Relaxed surfaces of Rh2GaBi (P4/nmm)

Miller indices refer to the conventional cell with roughly a = 4.2 Å, c = 9.3 Å. A slab's termination, or an adsorbate's site, needn't be the most stable one. Unless it was free, the lattice is the bulk crystal's, which may come from another functional.

A (001) slab (2 Bi, 2 Ga and 4 Rh atoms), relaxed in RPBE:
8
Lattice="4.0873 0 0 0 4.0873 0 0 0 21.3604" pbc="T T F"
Bi 2.044 0 7.204
Rh 0 0 9.053
Rh 2.044 2.044 9.053
Ga 0 2.044 10.559
Ga 2.044 0 10.801
Rh 0 0 12.308
Rh 2.044 2.044 12.308
Bi 0 2.044 14.156

A (001) slab with CO added as an adsorbate (4 Bi, 1 C, 4 Ga, 1 O and 8 Rh atoms), relaxed in RPBE with the first 8 atoms held:
18
Lattice="4.0873 4.0873 0 -4.0873 4.0873 0 0 0 21.3604" pbc="T T F"
Bi -2.044 4.087 5.954
Bi 2.044 4.087 5.954
Rh 0 0 7.803
Rh -2.044 2.044 7.803
Rh 2.044 2.044 7.803
Rh 0 4.087 7.803
Ga 0 2.044 9.309
Ga 0 6.131 9.309
Ga -2.044 4.087 9.552
Ga 2.044 4.087 9.552
Rh 0 0 11.058
Rh -2.044 2.044 11.058
Rh 2.044 2.044 11.058
Rh 0 4.087 11.058
Bi 0 2.043 12.908
Bi 0 6.131 12.908
C 0.093 1.993 17.596
O 0.114 3.073 17.959

A (001) slab with CO added as an adsorbate (4 Bi, 1 C, 4 Ga, 1 O and 8 Rh atoms), relaxed in RPBE with the first 8 atoms held:
18
Lattice="4.0873 4.0873 0 -4.0873 4.0873 0 0 0 21.3604" pbc="T T F"
Bi -2.044 4.087 5.954
Bi 2.044 4.087 5.954
Rh 0 0 7.803
Rh -2.044 2.044 7.803
Rh 2.044 2.044 7.803
Rh 0 4.087 7.803
Ga 0 2.044 9.309
Ga 0 6.131 9.309
Ga -2.078 4.122 9.484
Ga 2.08 4.051 9.481
Rh 0.014 4.092 10.923
Rh 2.039 6.117 10.923
Rh -4.044 4.11 11.286
Rh -2.066 6.088 11.286
C -2.681 4.724 12.623
Bi 0.147 5.984 12.948
Bi -0.397 2.441 13.023
O -2.352 4.396 13.759

A (001) slab with CO added as an adsorbate (4 Bi, 1 C, 4 Ga, 1 O and 8 Rh atoms), relaxed in RPBE with the first 8 atoms held:
18
Lattice="4.0873 4.0873 0 -4.0873 4.0873 0 0 0 21.3604" pbc="T T F"
Bi -2.044 4.087 5.954
Bi 2.044 4.087 5.954
Rh 0 0 7.803
Rh -2.044 2.044 7.803
Rh 2.044 2.044 7.803
Rh 0 4.087 7.803
Ga 0 2.044 9.309
Ga 0 6.131 9.309
Ga -1.957 4.087 9.524
Ga 1.956 4.087 9.518
Rh -4.072 4.087 10.84
Rh 2.047 2.081 11.041
Rh 2.047 6.093 11.041
Rh -0.083 4.087 11.529
Bi 0.11 1.655 12.948
Bi 0.111 6.521 12.949
C -1.002 4.089 13.152
O -1.514 4.087 14.223
